Relaxed structures from a DFT study of these cases:
- bis(ethylcyclopentadienyl)ruthenium adsorbed on a full inhibitor layer of acetylacetone (enol) (bound by Hacac + OH* → C5H7O2* + H2O; 2.8 per nm²) on wurtzite CoO(0001) with 5.7 bridging OH per nm² (a model of cobalt's native oxide)
- the reaction Ru(EtCp)2 → C14H17Ru* + H* (by C-H scission, and then H2O leaves to the gas; Ru(EtCp)2 = bis(ethylcyclopentadienyl)ruthenium) at a full inhibitor layer of acetylacetone (enol) (bound by Hacac + OH* → C5H7O2* + H2O; 2.8 per nm²) on wurtzite CoO(0001) with 5.7 bridging OH per nm² (a model of cobalt's native oxide)
- the reaction O-H* + Ru(EtCp)2 → O-Ru(EtCp)* + EtCpH (Ru(EtCp)2 = bis(ethylcyclopentadienyl)ruthenium) at a full inhibitor layer of acetylacetone (enol) (bound by Hacac + OH* → C5H7O2* + H2O; 2.8 per nm²) on wurtzite CoO(0001) with 5.7 bridging OH per nm² (a model of cobalt's native oxide)
- the reaction [C5H7O2]* + Ru(EtCp)2 → EtCp* + [C5H7O2]Ru(EtCp)* (Ru(EtCp)2 = bis(ethylcyclopentadienyl)ruthenium) at a full inhibitor layer of acetylacetone (enol) (bound by Hacac + OH* → C5H7O2* + H2O; 2.8 per nm²) on wurtzite CoO(0001) with 5.7 bridging OH per nm² (a model of cobalt's native oxide)
- bis(ethylcyclopentadienyl)ruthenium adsorbed on a full inhibitor layer of acetylacetone (enol) (bound by Hacac + OH* → C5H7O2* + H2O; 2.8 per nm²), less one molecule per cell, on wurtzite CoO(0001) with 5.7 bridging OH per nm² (a model of cobalt's native oxide)
- the reaction Ru(EtCp)2 → C14H17Ru* + H* (by C-H scission, and then H2O leaves to the gas; Ru(EtCp)2 = bis(ethylcyclopentadienyl)ruthenium) at a full inhibitor layer of acetylacetone (enol) (bound by Hacac + OH* → C5H7O2* + H2O; 2.8 per nm²), less one molecule per cell, on wurtzite CoO(0001) with 5.7 bridging OH per nm² (a model of cobalt's native oxide)
- the reaction O-H* + Ru(EtCp)2 → O-Ru(EtCp)* + EtCpH (Ru(EtCp)2 = bis(ethylcyclopentadienyl)ruthenium) at a full inhibitor layer of acetylacetone (enol) (bound by Hacac + OH* → C5H7O2* + H2O; 2.8 per nm²), less one molecule per cell, on wurtzite CoO(0001) with 5.7 bridging OH per nm² (a model of cobalt's native oxide)

They can include metastable forms and reference structures, such as a clean host or a free molecule. Learned potentials proposed many of the starting structures, and made any amorphous part.

A slab (C29Co48H52O59Ru), relaxed in r2SCAN+rVV10 with the first 40 atoms held:
189
Lattice="12.7368 0 0 -6.3684 11.0304 0 0 0 30" pbc="T T F"
H 1.754 0.906 6
H 8.122 0.905 6.001
H 0.161 3.662 6
H 6.529 3.664 6.001
H -1.429 6.42 6.001
H 4.937 6.42 6
H -3.023 9.176 6.001
H 3.343 9.177 6.001
O 1.616 0.841 6.953
O 7.983 0.842 6.953
O 4.662 0.851 7.036
O 11.029 0.853 7.035
O 0.023 3.599 6.952
O 3.07 3.609 7.035
O 6.391 3.6 6.953
O 9.437 3.61 7.036
O -1.568 6.356 6.953
O 1.477 6.366 7.035
O 4.799 6.357 6.953
O 7.845 6.368 7.035
O -3.161 9.113 6.953
O -0.115 9.124 7.035
O 3.206 9.114 6.953
O 6.253 9.125 7.036
Co -0.131 1.685 7.573
Co 6.237 1.686 7.574
Co -1.722 4.443 7.574
Co 4.645 4.444 7.575
Co -3.314 7.199 7.574
Co 3.053 7.201 7.575
Co -4.906 9.958 7.574
Co 1.461 9.959 7.574
Co 3.227 1.888 7.74
Co 9.595 1.89 7.74
Co 1.635 4.645 7.739
Co 8.002 4.647 7.74
Co 0.044 7.403 7.741
Co 6.411 7.405 7.74
Co -1.549 10.16 7.74
Co 4.818 10.162 7.739
O -0.025 1.846 9.535
O 6.397 1.811 9.54
O -1.68 4.616 9.506
O 4.747 4.562 9.512
O 3.12 7.313 9.538
O -3.244 7.411 9.513
O 1.57 10.118 9.51
O -4.881 10.174 9.518
O 3.196 1.779 9.706
O 9.575 1.856 9.712
O 1.576 4.59 9.689
O 7.917 4.633 9.698
O 0.036 7.29 9.67
O 6.311 7.4 9.691
O -1.607 10.068 9.675
O 4.741 10.15 9.689
Co -1.649 6.456 10.145
Co 6.309 3.649 10.213
Co -0.094 3.695 10.166
Co 4.709 6.392 10.182
Co 3.131 9.163 10.176
Co -3.312 9.252 10.161
Co 1.52 0.931 10.289
Co 4.831 0.885 10.289
Co 7.976 0.882 10.255
Co 3.181 3.663 10.28
Co 9.529 3.711 10.349
Co 7.934 6.506 10.299
Co 0.026 9.148 10.256
Co 11.176 0.955 10.405
Co 1.592 6.415 10.444
Co 6.335 9.256 10.361
O -1.695 6.51 12.045
O -0.22 3.71 12.077
O 4.793 6.217 12.105
O 3.178 9.056 12.089
O -3.397 9.399 12.091
O 8.109 0.747 12.207
O 3.182 3.614 12.233
O 6.305 3.553 12.161
O 0.038 9.101 12.169
O 4.941 0.805 12.292
O 1.566 0.96 12.259
O 9.439 3.761 12.307
O 7.906 6.609 12.281
O 6.364 9.313 12.323
O 11.214 0.933 12.38
O 1.593 6.34 12.43
Co 3.28 1.764 12.699
Co 7.823 4.701 12.713
Co -3.184 7.545 12.664
Co -1.613 9.934 12.696
Co 6.559 1.747 12.788
Co 1.478 4.444 12.837
Co 3.262 7.249 12.791
Co 6.186 7.415 12.799
Co 0.031 1.984 12.949
Co -1.683 4.758 12.868
Co 1.611 9.934 12.945
Co 4.657 10.064 12.925
Co 9.554 1.847 13.016
Co 4.776 4.492 13.012
Co -4.835 10.243 13.125
Co -0.139 7.263 13.219
O -1.863 8.374 13.972
O 4.69 8.022 14.068
O 6.587 5.192 14.242
O 1.011 3.155 14.281
O 3.103 10.605 14.328
O 7.689 2.233 14.372
O -0.718 5.631 14.352
O 1.236 8.493 14.415
O 10.427 2.689 14.624
H 4.415 0.765 14.748
O 3.508 1.096 14.676
H -0.1 4.998 14.742
H 7.838 7.784 14.73
H 2.935 0.287 14.82
H 1.779 2.832 14.765
O 3.967 4.403 14.835
H -2.27 8.525 14.84
H 4.757 7.839 15.01
C -4.81 9.979 15.198
H 8.854 4.828 15.304
C 6.762 5.115 15.507
C 7.689 8.576 15.458
C 3.288 10.246 15.544
C 7.773 1.98 15.625
C 1.721 8.334 15.587
H 11.273 0.601 15.693
H 2.104 6.278 15.703
H 6.41 0.389 15.84
C 10.121 2.738 15.851
C 4.405 4.506 16.02
C 8.161 5.29 16.01
H -0.798 9.523 15.954
H 0.504 1.546 16.13
H 5.688 1.999 16.061
H 8.431 6.347 16.07
H 0.453 6.695 16.113
C 1.487 7.011 16.24
C 2.546 9.27 16.217
H 5.259 9.973 16.153
C 4.511 10.762 16.214
C 6.566 1.383 16.274
C 8.908 2.252 16.381
H -0.611 3.24 16.395
C 5.712 4.871 16.394
H 2.209 1.495 16.461
H -1.599 7.031 16.522
C -5.124 10.624 16.465
H -1.81 4.472 16.741
C 1.255 1.064 16.765
C -1.624 3.392 16.768
H 2.42 4.162 16.752
C 7.166 8.371 16.773
C -1.369 9.24 16.825
H 8.292 4.846 16.995
Ru -3.566 9.159 16.961
C 3.445 4.119 17.118
C -1.779 7.904 17.136
H 6.84 7.435 17.203
H 2.856 9.047 17.23
H 6.683 1.267 17.35
H 1.77 7.01 17.291
H 4.349 10.98 17.27
H 3.65 3.087 17.422
C 7.141 9.645 17.405
H 8.831 2.157 17.456
H 5.945 4.852 17.451
H -1.72 3.051 17.799
H 4.693 0.132 17.94
C -1.818 10.095 17.877
H 3.559 4.75 18
C 0.999 1.415 18.223
H 1.066 2.494 18.376
H -3.132 5.918 18.428
C -2.461 7.923 18.394
H 6.798 9.842 18.41
H 0.005 1.1 18.549
C -2.484 9.283 18.843
H 1.734 0.934 18.875
C -2.944 6.722 19.144
H 7.726 7.315 19.383
H -2.128 6.367 19.786
H -2.936 9.638 19.757
C 8.554 6.961 19.998
H 8.246 6.042 20.501
H -3.997 7.711 20.768

A slab (C29Co48H52O59Ru), relaxed in r2SCAN+rVV10 with the first 40 atoms held:
189
Lattice="12.7368 0 0 -6.3684 11.0304 0 0 0 30" pbc="T T F"
H 1.754 0.906 6
H 8.122 0.905 6.001
H 0.161 3.662 6
H 6.529 3.664 6.001
H -1.429 6.42 6.001
H 4.937 6.42 6
H -3.023 9.176 6.001
H 3.343 9.177 6.001
O 1.616 0.841 6.953
O 7.983 0.842 6.953
O 4.662 0.851 7.036
O 11.029 0.853 7.035
O 0.023 3.599 6.952
O 3.07 3.609 7.035
O 6.391 3.6 6.953
O 9.437 3.61 7.036
O -1.568 6.356 6.953
O 1.477 6.366 7.035
O 4.799 6.357 6.953
O 7.845 6.368 7.035
O -3.161 9.113 6.953
O -0.115 9.124 7.035
O 3.206 9.114 6.953
O 6.253 9.125 7.036
Co -0.131 1.685 7.573
Co 6.237 1.686 7.574
Co -1.722 4.443 7.574
Co 4.645 4.444 7.575
Co -3.314 7.199 7.574
Co 3.053 7.201 7.575
Co -4.906 9.958 7.574
Co 1.461 9.959 7.574
Co 3.227 1.888 7.74
Co 9.595 1.89 7.74
Co 1.635 4.645 7.739
Co 8.002 4.647 7.74
Co 0.044 7.403 7.741
Co 6.411 7.405 7.74
Co -1.549 10.16 7.74
Co 4.818 10.162 7.739
O -0.022 1.847 9.535
O 6.397 1.808 9.54
O -1.68 4.613 9.506
O 4.748 4.559 9.512
O 3.121 7.311 9.538
O -3.243 7.41 9.513
O 1.57 10.114 9.51
O -4.882 10.174 9.518
O 3.195 1.778 9.707
O 9.571 1.853 9.712
O 1.577 4.59 9.69
O 7.918 4.631 9.698
O 0.036 7.286 9.67
O 6.311 7.401 9.691
O -1.608 10.068 9.675
O 4.743 10.15 9.689
Co -1.65 6.453 10.145
Co 6.311 3.646 10.211
Co -0.093 3.695 10.166
Co 4.711 6.39 10.18
Co 3.134 9.16 10.174
Co -3.313 9.25 10.16
Co 1.52 0.93 10.292
Co 4.831 0.884 10.291
Co 7.975 0.877 10.257
Co 3.182 3.662 10.28
Co 7.934 6.505 10.297
Co 0.024 9.145 10.254
Co 11.176 0.957 10.4
Co 9.529 3.708 10.351
Co 1.593 6.414 10.445
Co 6.337 9.256 10.365
O -1.699 6.508 12.046
O -0.214 3.716 12.078
O 4.796 6.214 12.102
O 3.193 9.056 12.088
O -3.4 9.402 12.09
O 8.11 0.736 12.208
O 6.307 3.549 12.159
O 3.183 3.614 12.233
O 0.037 9.094 12.166
O 4.943 0.805 12.295
O 1.566 0.958 12.263
O 9.44 3.757 12.31
O 7.906 6.608 12.279
O 6.368 9.311 12.328
O 11.219 0.941 12.374
O 1.596 6.346 12.433
Co 3.279 1.764 12.698
Co 7.825 4.699 12.706
Co -3.188 7.547 12.663
Co -1.614 9.932 12.691
Co 6.565 1.745 12.786
Co 1.481 4.45 12.84
Co 3.271 7.246 12.793
Co 6.187 7.413 12.802
Co 0.035 1.989 12.95
Co -1.682 4.756 12.869
Co 1.622 9.921 12.941
Co 4.668 10.074 12.918
Co 9.555 1.84 13.022
Co 4.779 4.49 13.011
Co -4.832 10.242 13.137
Co -0.142 7.264 13.213
O -1.868 8.375 13.968
O 4.694 8.005 14.079
O 6.586 5.187 14.233
O 1.013 3.159 14.283
O 3.128 10.603 14.313
O 7.71 2.225 14.367
O -0.715 5.633 14.352
O 1.224 8.516 14.428
O 10.444 2.69 14.624
H 4.435 0.776 14.724
O 3.525 1.101 14.678
H -0.096 4.998 14.739
H 2.96 0.291 14.832
H 1.781 2.835 14.766
O 3.968 4.405 14.834
H 7.835 7.78 14.757
H -2.278 8.536 14.834
H 4.758 7.807 15.017
C -4.807 9.975 15.21
H 8.858 4.827 15.275
C 6.766 5.107 15.497
C 7.695 8.574 15.482
C 3.309 10.252 15.533
C 7.792 1.976 15.622
C 1.713 8.365 15.598
H 11.304 0.594 15.676
H 6.422 0.393 15.839
H 2.169 6.331 15.808
C 10.14 2.733 15.851
H -0.784 9.544 15.93
C 4.409 4.505 16.018
C 8.167 5.276 15.993
H 0.505 1.547 16.149
H 5.706 2.006 16.054
H 8.435 6.333 16.068
H 0.471 6.686 16.061
H 5.29 9.955 16.095
C 2.551 9.298 16.218
C 4.547 10.747 16.189
C 6.581 1.387 16.27
C 1.476 7.049 16.267
H 2.217 1.503 16.444
C 8.928 2.243 16.378
H -0.599 3.286 16.373
C 5.719 4.863 16.388
H -1.581 7.043 16.459
C -5.106 10.629 16.477
C 1.272 1.07 16.769
C -1.608 3.385 16.773
H 2.425 4.165 16.754
H -1.837 4.457 16.805
C 7.193 8.376 16.808
C -1.345 9.247 16.802
H 8.305 4.814 16.967
Ru -3.539 9.166 16.96
C 3.451 4.119 17.117
C -1.754 7.905 17.092
H 2.861 9.078 17.232
H 6.696 1.275 17.347
H 1.668 7.088 17.338
H 6.886 7.443 17.257
H 4.41 10.946 17.253
H 3.654 3.086 17.42
H 5.956 4.842 17.445
C -5.565 9.655 17.429
H 8.848 2.145 17.454
H -1.668 2.994 17.79
C -1.778 10.083 17.876
H 4.741 0.118 17.957
H 3.568 4.749 18
C 1.047 1.427 18.232
H 1.105 2.507 18.377
H -3.315 5.977 18.399
C -2.426 7.905 18.354
H 6.842 9.858 18.437
H 0.065 1.102 18.584
C -2.435 9.255 18.832
H 1.803 0.958 18.867
C -2.898 6.702 19.102
H -0.959 5.735 19.217
H -3.709 6.987 19.779
H -2.877 9.583 19.762
C -1.76 6.049 19.89
H -2.11 5.17 20.435
H -1.333 6.75 20.611

A slab (C29Co48H52O59Ru), relaxed in r2SCAN+rVV10 with the first 40 atoms held:
189
Lattice="12.7368 0 0 -6.3684 11.0304 0 0 0 30" pbc="T T F"
H 1.754 0.906 6
H 8.122 0.905 6.001
H 0.161 3.662 6
H 6.529 3.664 6.001
H -1.429 6.42 6.001
H 4.937 6.42 6
H -3.023 9.176 6.001
H 3.343 9.177 6.001
O 1.616 0.841 6.953
O 7.983 0.842 6.953
O 4.662 0.851 7.036
O 11.029 0.853 7.035
O 0.023 3.599 6.952
O 3.07 3.609 7.035
O 6.391 3.6 6.953
O 9.437 3.61 7.036
O -1.568 6.356 6.953
O 1.477 6.366 7.035
O 4.799 6.357 6.953
O 7.845 6.368 7.035
O -3.161 9.113 6.953
O -0.115 9.124 7.035
O 3.206 9.114 6.953
O 6.253 9.125 7.036
Co -0.131 1.685 7.573
Co 6.237 1.686 7.574
Co -1.722 4.443 7.574
Co 4.645 4.444 7.575
Co -3.314 7.199 7.574
Co 3.053 7.201 7.575
Co -4.906 9.958 7.574
Co 1.461 9.959 7.574
Co 3.227 1.888 7.74
Co 9.595 1.89 7.74
Co 1.635 4.645 7.739
Co 8.002 4.647 7.74
Co 0.044 7.403 7.741
Co 6.411 7.405 7.74
Co -1.549 10.16 7.74
Co 4.818 10.162 7.739
O -0.053 1.801 9.532
O -1.633 4.614 9.544
O 3.17 7.328 9.527
O -3.219 7.357 9.523
O 1.541 10.134 9.513
O -4.82 10.157 9.499
O 6.317 1.814 9.562
O 4.71 4.558 9.554
O 4.69 10.137 9.637
O 3.192 1.848 9.712
O 9.488 1.873 9.678
O 1.542 4.579 9.704
O 7.901 4.559 9.69
O -0.02 7.325 9.686
O 6.326 7.321 9.665
O -1.61 10.094 9.686
Co 1.54 0.922 10.225
Co -0.092 3.624 10.213
Co -3.276 9.192 10.177
Co 3.108 9.179 10.186
Co 6.315 9.224 10.175
Co 7.911 0.899 10.256
Co 11.074 0.932 10.318
Co 6.28 3.642 10.252
Co 9.539 3.707 10.338
Co -1.657 6.447 10.27
Co 4.723 6.39 10.251
Co 7.948 6.436 10.275
Co 1.596 6.455 10.335
Co 0.013 9.179 10.308
Co 4.768 0.894 10.351
Co 3.143 3.693 10.369
O 3.13 9.146 12.086
O -3.36 9.251 12.095
O 6.213 9.274 12.051
O 8.011 0.834 12.21
O 1.656 0.914 12.175
O 10.95 0.89 12.233
O -0.07 3.443 12.175
O 6.289 3.572 12.238
O 4.852 6.285 12.202
O 7.932 6.404 12.215
O -1.69 6.471 12.211
O 0.026 9.206 12.236
O 9.535 3.743 12.307
O 1.629 6.485 12.288
O 4.73 0.833 12.378
O 3.074 3.729 12.388
Co 3.302 7.361 12.741
Co -1.689 9.932 12.74
Co -0.058 1.613 12.778
Co 6.395 1.709 12.794
Co -1.532 4.63 12.776
Co 1.383 4.631 12.773
Co 7.869 4.578 12.848
Co 3.142 1.855 12.861
Co 6.38 7.465 12.856
Co 1.635 10.041 12.936
Co -4.941 10.074 12.908
Co 9.486 1.886 13.021
Co 4.774 4.536 12.951
Co -3.284 7.426 12.969
Co 4.696 10.069 13.074
Co -0.096 7.344 13.172
O 4.728 8.222 13.982
O 12.694 0.048 14.054
O -0.07 5.35 14.081
O 7.859 8.317 14.099
O -1.759 8.371 14.092
O 7.308 2.057 14.481
O 1.193 8.291 14.491
O 2.964 10.482 14.489
H 4.247 2.111 14.771
O 10.077 2.607 14.801
O 7.915 4.905 14.793
H 0.229 0.28 14.948
H 4.794 8.161 14.935
H 2.501 4.221 15.029
H -0.085 5.067 14.998
H 7.553 8.24 15.007
H -1.914 8.532 15.025
O 4.954 4.567 15.057
H 3.341 6.698 15.237
C 3.265 2.113 15.258
H -3.875 9.953 15.286
H -2.268 10.611 15.262
H -0.018 10.836 15.383
C 2.44 3.269 15.541
C 7.447 1.588 15.65
C 5.141 5.674 15.738
C 7.669 5.734 15.694
C 3.094 10.117 15.705
C 2.625 0.975 15.824
H -3.033 6.392 15.799
C 1.319 8.378 15.752
C -3.198 10.62 15.834
H 11.055 0.485 15.984
C 9.691 2.57 16.006
C 6.431 0.604 16.131
C 6.383 6.209 16.057
C 3.9 6.427 16.141
H 5.457 1.089 16.212
C 1.297 2.791 16.214
H -0.487 7.313 16.169
C 1.413 1.409 16.391
C 2.231 9.239 16.372
H 5.099 9.851 16.372
C 4.307 10.609 16.447
C 8.509 1.977 16.471
H 0.48 3.411 16.546
C 8.854 6.259 16.474
H 0.981 6.452 16.601
C 0.505 7.439 16.605
H -1.672 4.056 16.665
H 3.239 5.807 16.748
H 6.365 7.05 16.743
H 4.125 7.338 16.695
Ru 4.257 3.503 16.919
H 0.731 0.784 16.957
C 10.646 3.119 17.035
H -4.099 7.191 16.996
H 6.702 0.157 17.086
H -1.264 2.421 17.181
H 9.134 5.51 17.221
H -2.53 9.022 17.153
C -2.959 10.027 17.223
H 2.357 9.14 17.444
H 8.449 1.74 17.526
H 4.092 10.769 17.504
H 0.429 7.781 17.637
H -3.892 9.946 17.787
H -2.27 10.639 17.807
H 10.161 3.29 17.996
H 6.895 3.437 18.096
C 5.85 3.473 18.363
H 5.414 5.658 18.44
H 5.265 1.313 18.479
C 4.972 2.35 18.541
C 5.062 4.644 18.545
H 2.472 1.048 18.816
C 3.714 4.248 18.817
C 3.653 2.813 18.858
H 2.879 4.913 18.997
H 1.568 2.514 19.106
C 2.503 2.001 19.344
C 2.603 1.758 20.852
H 3.52 1.221 21.101
H 1.757 1.166 21.207
H 2.613 2.701 21.402

A slab (C29Co48H50O58Ru), relaxed in r2SCAN+rVV10 with the first 40 atoms held:
186
Lattice="12.7368 0 0 -6.3684 11.0304 0 0 0 30" pbc="T T F"
H 1.754 0.906 6
H 8.122 0.905 6.001
H 0.161 3.662 6
H 6.529 3.664 6.001
H -1.429 6.42 6.001
H 4.937 6.42 6
H -3.023 9.176 6.001
H 3.343 9.177 6.001
O 1.616 0.841 6.953
O 7.983 0.842 6.953
O 4.662 0.851 7.036
O 11.029 0.853 7.035
O 0.023 3.599 6.952
O 3.07 3.609 7.035
O 6.391 3.6 6.953
O 9.437 3.61 7.036
O -1.568 6.356 6.953
O 1.477 6.366 7.035
O 4.799 6.357 6.953
O 7.845 6.368 7.035
O -3.161 9.113 6.953
O -0.115 9.124 7.035
O 3.206 9.114 6.953
O 6.253 9.125 7.036
Co -0.131 1.685 7.573
Co 6.237 1.686 7.574
Co -1.722 4.443 7.574
Co 4.645 4.444 7.575
Co -3.314 7.199 7.574
Co 3.053 7.201 7.575
Co -4.906 9.958 7.574
Co 1.461 9.959 7.574
Co 3.227 1.888 7.74
Co 9.595 1.89 7.74
Co 1.635 4.645 7.739
Co 8.002 4.647 7.74
Co 0.044 7.403 7.741
Co 6.411 7.405 7.74
Co -1.549 10.16 7.74
Co 4.818 10.162 7.739
O -0.025 1.845 9.536
O -1.682 4.614 9.506
O 4.76 4.574 9.505
O 3.126 7.314 9.537
O -3.236 7.406 9.51
O 1.565 10.112 9.512
O -4.874 10.17 9.514
O 6.375 1.797 9.552
O 3.192 1.788 9.713
O 9.564 1.849 9.711
O 1.566 4.604 9.686
O 7.923 4.626 9.698
O 0.035 7.307 9.673
O 6.32 7.4 9.692
O -1.599 10.089 9.679
O 4.747 10.15 9.688
Co -1.642 6.455 10.148
Co -3.298 9.249 10.145
Co 6.313 3.646 10.207
Co -0.095 3.695 10.162
Co 4.716 6.4 10.187
Co 3.134 9.166 10.172
Co 1.512 0.921 10.282
Co 4.816 0.887 10.326
Co 7.967 0.875 10.259
Co 3.184 3.692 10.255
Co 7.941 6.5 10.297
Co 0.019 9.16 10.287
Co 11.17 0.956 10.401
Co 9.532 3.703 10.355
Co 1.591 6.431 10.441
Co 6.342 9.256 10.363
O -1.681 6.494 12.047
O -0.206 3.699 12.074
O 4.807 6.215 12.109
O 3.197 9.061 12.085
O -3.365 9.372 12.065
O 8.091 0.737 12.209
O 6.305 3.548 12.151
O 3.18 3.658 12.207
O 0.013 9.128 12.197
O 1.576 0.925 12.27
O 9.454 3.74 12.315
O 7.914 6.589 12.277
O 6.399 9.317 12.318
O 4.866 0.825 12.377
O 11.22 0.937 12.374
O 1.595 6.366 12.428
Co 3.243 1.804 12.55
Co 7.838 4.679 12.715
Co -3.178 7.526 12.67
Co 6.534 1.74 12.784
Co 1.473 4.476 12.826
Co 3.278 7.253 12.79
Co 6.207 7.421 12.786
Co -1.642 9.946 12.781
Co 0.045 1.969 12.936
Co -1.671 4.743 12.868
Co 1.625 9.922 12.948
Co 4.692 10.063 12.912
Co 9.544 1.824 13.031
Co 4.793 4.496 13.017
Co -0.143 7.27 13.232
Co -4.757 10.19 13.158
O -1.865 8.337 13.982
O 4.71 8.01 14.058
O 1.058 3.15 14.242
O 6.632 5.136 14.257
O -0.695 5.607 14.349
O 3.153 10.604 14.305
O 7.659 2.199 14.361
O 1.245 8.517 14.433
O 10.373 2.625 14.672
H 1.807 2.87 14.777
O 4.016 4.308 14.843
H -0.085 4.973 14.751
H 7.708 7.582 14.801
H -2.282 8.491 14.849
H 4.788 7.855 15.004
C -4.768 9.779 15.141
H 8.908 4.821 15.309
C 6.805 5.063 15.521
C 7.642 8.419 15.488
C 3.359 10.243 15.518
H 11.374 0.57 15.632
C 7.698 1.904 15.607
C 1.763 8.353 15.591
H 2.176 6.305 15.741
H 6.361 0.284 15.805
H 0.775 1.454 15.936
H 5.581 1.863 15.864
C 10.056 2.604 15.898
C 4.447 4.465 16.028
C 8.198 5.212 16.042
H -0.767 9.343 15.974
H 2.504 1.275 16.136
H 0.505 6.701 16.097
H 5.344 9.939 16.095
C 6.461 1.303 16.193
H 8.45 6.265 16.201
C 1.53 7.031 16.25
C 2.618 9.274 16.203
C 4.606 10.738 16.162
C 8.826 2.127 16.393
C 5.743 4.847 16.403
C -4.978 10.512 16.37
C 1.538 0.96 16.549
H -0.659 2.923 16.508
H -1.587 6.835 16.48
H 2.459 4.181 16.766
H -1.752 4.254 16.832
C 7.145 8.325 16.828
C -1.342 9.036 16.832
C -1.665 3.162 16.852
Ru -3.537 8.972 16.949
H 8.32 4.687 16.986
C 3.484 4.104 17.127
C -1.764 7.695 17.113
H 2.949 9.041 17.207
H 4.467 10.963 17.221
H 6.498 1.256 17.28
H 1.78 7.045 17.31
H 6.761 7.441 17.316
H 3.659 3.065 17.423
C -5.509 9.636 17.382
H 8.729 1.99 17.462
H 5.967 4.855 17.463
H 10.92 2.82 17.876
C -1.792 9.871 17.898
C 1.397 1.42 17.994
H 3.617 4.726 18.012
H -1.639 10.935 17.982
H 1.482 2.503 18.081
H 0.421 1.141 18.396
H -3.114 5.683 18.392
C -2.452 7.693 18.368
H 6.924 9.915 18.38
H 2.161 0.961 18.628
C -2.473 9.045 18.842
C -2.929 6.485 19.11
H 7.742 7.075 19.354
H -2.108 6.131 19.748
H -2.931 9.384 19.759
C 8.57 6.717 19.967
H 8.26 5.798 20.468
H -3.98 7.464 20.74
